Relaxed structures: F-43m CdSe(110) on R-3 MnTiO3(10-14)

3 cells of CdSe(110) on 2 of MnTiO3(10-14), with [1-1-2] along [20-2-1]; the film is strained by +0.9% and −3.4% in the plane and +1.2% along its normal. The learned potential PET-MAD placed the film on the substrate, for up to three pairs of terminations. DFT then relaxed up to 6 Å on each side of the interface, with the rest of the substrate held and the rest of the film rigid, and the same atoms of each slab alone.

The interface (33 Cd, 28 Mn, 84 O, 33 Se and 28 Ti atoms), relaxed in r2SCAN+rVV10:
206
Lattice="0 7.5555 0 -10.2259 0 0 0 0 56" pbc="T T F"
O -8.695 0.276 6.902
O -3.582 0.276 6.902
O -5.934 1.34 7.556
O -0.821 1.34 7.556
O -9.569 5.157 7.593
O -4.456 5.157 7.593
Ti -10.043 6.928 7.875
Ti -4.93 6.928 7.875
Mn -10.119 3.09 8.023
Mn -5.006 3.09 8.023
Ti -7.569 0.873 8.178
Ti -2.456 0.873 8.178
Mn -7.757 4.791 8.446
Mn -2.644 4.791 8.446
O -8.262 2.699 8.548
O -3.149 2.699 8.548
O -6.777 6.571 8.486
O -1.664 6.571 8.486
O -9.192 7.467 9.387
O -4.079 7.467 9.387
O -6.124 3.838 9.501
O -1.012 3.838 9.501
O -6.95 1.127 10.248
O -1.837 1.127 10.248
O -8.521 4.784 10.315
O -3.408 4.784 10.315
Ti -7.649 2.808 10.542
Ti -2.536 2.808 10.542
Mn -7.647 6.68 10.557
Mn -2.534 6.68 10.557
Mn -10.212 0.623 10.981
Mn -5.099 0.623 10.981
Ti -10.217 4.409 10.988
Ti -5.104 4.409 10.988
O -9.354 2.477 11.257
O -4.241 2.477 11.257
O -5.811 6.118 11.283
O -0.698 6.118 11.283
O -6.652 3.412 12.027
O -1.539 3.412 12.027
O -8.668 7.299 12.203
O -3.556 7.299 12.203
O -5.99 0.664 12.938
O -0.877 0.664 12.938
O -9.546 4.62 12.897
O -4.433 4.62 12.897
Ti -5.113 6.348 13.211
Ti 0 6.348 13.211
Mn -5.113 2.523 13.271
Mn 0 2.523 13.271
Mn -7.67 4.114 13.644
Mn -2.557 4.114 13.644
Ti -7.67 0.289 13.703
Ti -2.557 0.289 13.703
O -8.35 2.017 14.018
O -3.237 2.017 14.018
O -6.793 5.972 13.977
O -1.679 5.972 13.977
O -9.227 6.893 14.712
O -4.114 6.893 14.712
O -6.112 3.204 14.966
O -0.999 3.204 14.966
O -6.989 0.525 15.66
O -1.876 0.525 15.66
O -8.546 4.124 15.701
O -3.433 4.124 15.701
Ti -7.67 2.253 15.974
Ti -2.557 2.253 15.974
Mn -7.67 5.983 16.034
Mn -2.557 5.983 16.034
Mn -5.113 0.018 16.407
Mn 0 0.018 16.407
Ti -5.113 3.749 16.467
Ti 0 3.749 16.467
O -9.349 1.877 16.74
O -4.236 1.877 16.74
O -5.793 5.477 16.781
O -0.68 5.477 16.781
O -6.67 2.798 17.475
O -1.557 2.798 17.475
O -8.668 6.664 17.729
O -3.556 6.664 17.729
O -9.546 3.985 18.423
O -4.433 3.985 18.423
O -5.99 0.029 18.464
O -0.877 0.029 18.464
Ti -5.113 5.713 18.738
Ti 0 5.713 18.738
Mn -5.113 1.887 18.797
Mn 0 1.887 18.797
Mn -7.67 3.479 19.17
Mn -2.557 3.479 19.17
Ti -7.67 7.209 19.23
Ti -2.557 7.209 19.23
O -8.35 1.381 19.544
O -3.237 1.381 19.544
O -6.793 5.337 19.503
O -1.679 5.337 19.503
O -9.229 6.263 20.224
O -4.106 6.252 20.219
O -6.123 2.573 20.472
O -1.003 2.573 20.5
O -8.548 3.495 21.229
O -3.435 3.484 21.202
O -7 7.453 21.165
O -1.862 7.466 21.168
Ti -7.684 1.618 21.477
Ti -2.536 1.621 21.502
Mn -7.683 5.346 21.539
Mn -2.522 5.318 21.49
Mn -5.144 6.928 21.863
Mn 0.001 6.961 21.917
Ti -5.109 3.128 21.957
Ti -0.003 3.14 21.995
O -4.24 1.218 22.201
O -9.365 1.265 22.219
O -5.814 4.832 22.269
O -0.668 4.865 22.255
O -6.635 2.136 22.972
O -1.595 2.193 23.035
O -3.576 6.053 23.085
O -8.671 6.062 23.184
O -4.445 3.321 23.903
O -9.603 3.361 23.95
O -6.035 6.919 23.958
O -0.904 6.984 23.965
Mn -5.032 1.187 24.16
Ti -5.194 5.077 24.243
Mn -0.047 1.264 24.307
Ti -0.05 5.15 24.255
Mn -7.739 2.819 24.559
Ti -2.696 6.507 24.591
Ti -7.778 6.707 24.698
O -8.296 0.865 24.831
Mn -2.619 2.927 24.767
O -1.72 4.778 24.94
O -6.759 4.503 25.046
O -3.242 0.737 25.061
O -9.218 5.706 25.622
O -4.135 5.744 25.55
Se -0.501 1.42 26.951
Se -3.797 3.317 27.214
Cd -6.148 4.43 27.347
Se -6.848 6.904 27.268
Cd -3.079 0.834 27.357
Cd -9.471 6.757 27.569
Cd -9.814 2.642 29.104
Se -7.195 2.832 29.218
Cd -2.954 4.718 29.218
Se -0.361 5.152 29.28
Se -3.724 7.255 29.543
Cd -6.244 0.429 29.563
Se -0.255 1.396 31.376
Cd -2.859 1.27 31.484
Se -3.77 3.735 31.526
Cd -6.403 3.924 31.489
Cd -9.834 6.392 31.481
Se -7.2 6.438 31.474
Cd -6.374 0.066 33.65
Se -3.748 0.069 33.649
Cd -9.782 2.584 33.65
Se -7.157 2.587 33.649
Cd -2.965 5.103 33.65
Se -0.34 5.106 33.649
Cd -2.965 1.325 35.836
Se -0.34 1.328 35.836
Cd -6.374 3.844 35.836
Se -3.748 3.847 35.836
Cd -9.782 6.362 35.836
Se -7.157 6.365 35.836
Cd -6.374 0.066 38.022
Se -3.748 0.069 38.022
Cd -9.782 2.584 38.022
Se -7.157 2.587 38.022
Cd -2.965 5.103 38.022
Se -0.34 5.106 38.022
Cd -2.965 1.325 40.209
Se -0.34 1.328 40.208
Cd -6.374 3.844 40.209
Se -3.748 3.847 40.208
Cd -9.782 6.362 40.209
Se -7.157 6.365 40.208
Cd -6.374 0.066 42.395
Se -3.748 0.069 42.394
Cd -9.782 2.584 42.395
Se -7.157 2.587 42.394
Cd -2.965 5.103 42.395
Se -0.34 5.106 42.394
Cd -2.94 1.366 44.522
Cd -6.349 3.884 44.522
Cd -9.757 6.403 44.522
Se -0.312 1.37 44.618
Se -3.72 3.888 44.618
Se -7.129 6.407 44.618
Se -3.73 0.071 46.693
Se -7.138 2.59 46.693
Se -0.321 5.108 46.693
Cd -6.352 0.062 46.887
Cd -9.76 2.58 46.887
Cd -2.943 5.099 46.887
Cd -2.715 1.733 48.386
Cd -6.124 4.251 48.386
Cd -9.533 6.77 48.386
Se -0.264 1.475 49.141
Se -3.672 3.993 49.141
Se -7.081 6.512 49.141

The strained slab of F-43m CdSe(110) alone (33 Cd and 33 Se atoms), relaxed in r2SCAN+rVV10:
66
Lattice="0 7.5555 0 -10.2259 0 0 0 0 35.84" pbc="T T F"
Se -0.266 1.482 6.802
Se -3.676 4.001 6.804
Se -7.085 6.519 6.803
Cd -2.718 1.74 7.556
Cd -6.128 4.258 7.558
Cd -9.536 6.777 7.558
Cd -6.355 0.07 9.054
Cd -9.764 2.587 9.055
Cd -2.946 5.107 9.056
Se -3.734 0.078 9.25
Se -7.143 2.596 9.251
Se -0.325 5.115 9.252
Se -0.315 1.376 11.323
Se -3.724 3.895 11.323
Se -7.133 6.414 11.322
Cd -2.944 1.372 11.418
Cd -6.352 3.891 11.419
Cd -9.76 6.409 11.419
Cd -6.378 0.071 13.547
Se -3.752 0.075 13.547
Cd -9.786 2.59 13.547
Se -7.161 2.593 13.547
Cd -2.969 5.108 13.547
Se -0.344 5.112 13.547
Cd -2.969 1.331 15.734
Se -0.344 1.334 15.733
Cd -6.378 3.849 15.734
Se -3.752 3.852 15.733
Cd -9.786 6.368 15.734
Se -7.161 6.371 15.733
Cd -6.378 0.071 17.92
Se -3.752 0.075 17.919
Cd -9.786 2.59 17.92
Se -7.161 2.593 17.919
Cd -2.969 5.108 17.92
Se -0.344 5.112 17.919
Cd -2.969 1.331 20.106
Se -0.344 1.334 20.106
Cd -6.378 3.849 20.106
Se -3.752 3.852 20.106
Cd -9.786 6.368 20.106
Se -7.161 6.371 20.106
Cd -6.378 0.071 22.292
Se -3.752 0.075 22.292
Cd -9.786 2.59 22.292
Se -7.161 2.593 22.292
Cd -2.969 5.108 22.292
Se -0.344 5.112 22.292
Cd -2.944 1.371 24.42
Cd -6.353 3.89 24.42
Cd -9.761 6.408 24.42
Se -0.316 1.376 24.516
Se -3.724 3.894 24.516
Se -7.133 6.413 24.516
Se -3.734 0.077 26.591
Se -7.143 2.595 26.591
Se -0.325 5.114 26.591
Cd -6.356 0.067 26.784
Cd -9.764 2.586 26.784
Cd -2.947 5.104 26.784
Cd -2.719 1.738 28.284
Cd -6.128 4.257 28.284
Cd -9.537 6.775 28.284
Se -0.268 1.48 29.038
Se -3.676 3.999 29.038
Se -7.085 6.517 29.038
